Relaxed crystal structures

Ba3Lu2O5Se (P4/mmm), relaxed in HSE06:
{"group": "P4/mmm", "cell": {"a": 4.33, "c": 11.527}, "sites": [["Ba", "1a", 0, 0, 0], ["Ba", "2g", 0, 0, 0.3446], ["Lu", "2h", 0.5, 0.5, 0.1807], ["O", "1c", 0.5, 0.5, 0], ["O", "4i", 0, 0.5, 0.2039], ["Se", "1d", 0.5, 0.5, 0.5]]}

Ba2LuBiO6 (R-3), relaxed in HSE06:
{"group": "R-3", "cell": {"a": 6.028, "c": 14.692}, "sites": [["Ba", "6c", 0, 0, 0.2504], ["Lu", "3a", 0, 0, 0], ["Bi", "3b", 0, 0, 0.5], ["O", "18f", 0.2101, 0.3427, 0.0852]]}

BaLu2ZnO5 (Immm), relaxed in HSE06:
{"group": "Immm", "cell": {"a": 3.692, "b": 5.71, "c": 11.475}, "sites": [["Ba", "2c", 0.5, 0.5, 0], ["Lu", "4j", 0.5, 0, 0.2047], ["Zn", "2a", 0, 0, 0], ["O", "8l", 0, 0.2429, 0.1534], ["O", "2b", 0.5, 0, 0]]}

BaLu2MgO5 (Immm), relaxed in HSE06:
{"group": "Immm", "cell": {"a": 3.737, "b": 5.698, "c": 11.2}, "sites": [["Ba", "2c", 0.5, 0.5, 0], ["Lu", "4j", 0.5, 0, 0.2051], ["Mg", "2a", 0, 0, 0], ["O", "8l", 0, 0.2394, 0.1505], ["O", "2b", 0.5, 0, 0]]}

BaLu2HfO6 (R3), relaxed in HSE06:
{"group": "R3", "cell": {"a": 5.737, "c": 15.159}, "sites": [["Ba", "3a", 0, 0, 0.262], ["Lu", "3a", 0, 0, 0.7956], ["Lu", "3a", 0, 0, 0.008], ["Hf", "3a", 0, 0, 0.4977], ["O", "9b", 0.3066, 0.3504, 0.0804], ["O", "9b", 0.7863, 0.68, 0.9013]]}

BaLu2HfO6 (R3), relaxed in r2SCAN:
{"group": "R3", "cell": {"a": 5.805, "c": 14.677}, "sites": [["Ba", "3a", 0, 0, 0.26], ["Lu", "3a", 0, 0, 0.7965], ["Hf", "3a", 0, 0, 0.0096], ["Lu", "3a", 0, 0, 0.5034], ["O", "9b", 0.2911, 0.3197, 0.0826], ["O", "9b", 0.7924, 0.6978, 0.9105]]}

BaLu2SnO6 (R3), relaxed in HSE06:
{"group": "R3", "cell": {"a": 5.723, "c": 15.069}, "sites": [["Ba", "3a", 0, 0, 0.262], ["Lu", "3a", 0, 0, 0.7972], ["Lu", "3a", 0, 0, 0.0096], ["Sn", "3a", 0, 0, 0.4989], ["O", "9b", 0.301, 0.3507, 0.0838], ["O", "9b", 0.7869, 0.6805, 0.9035]]}
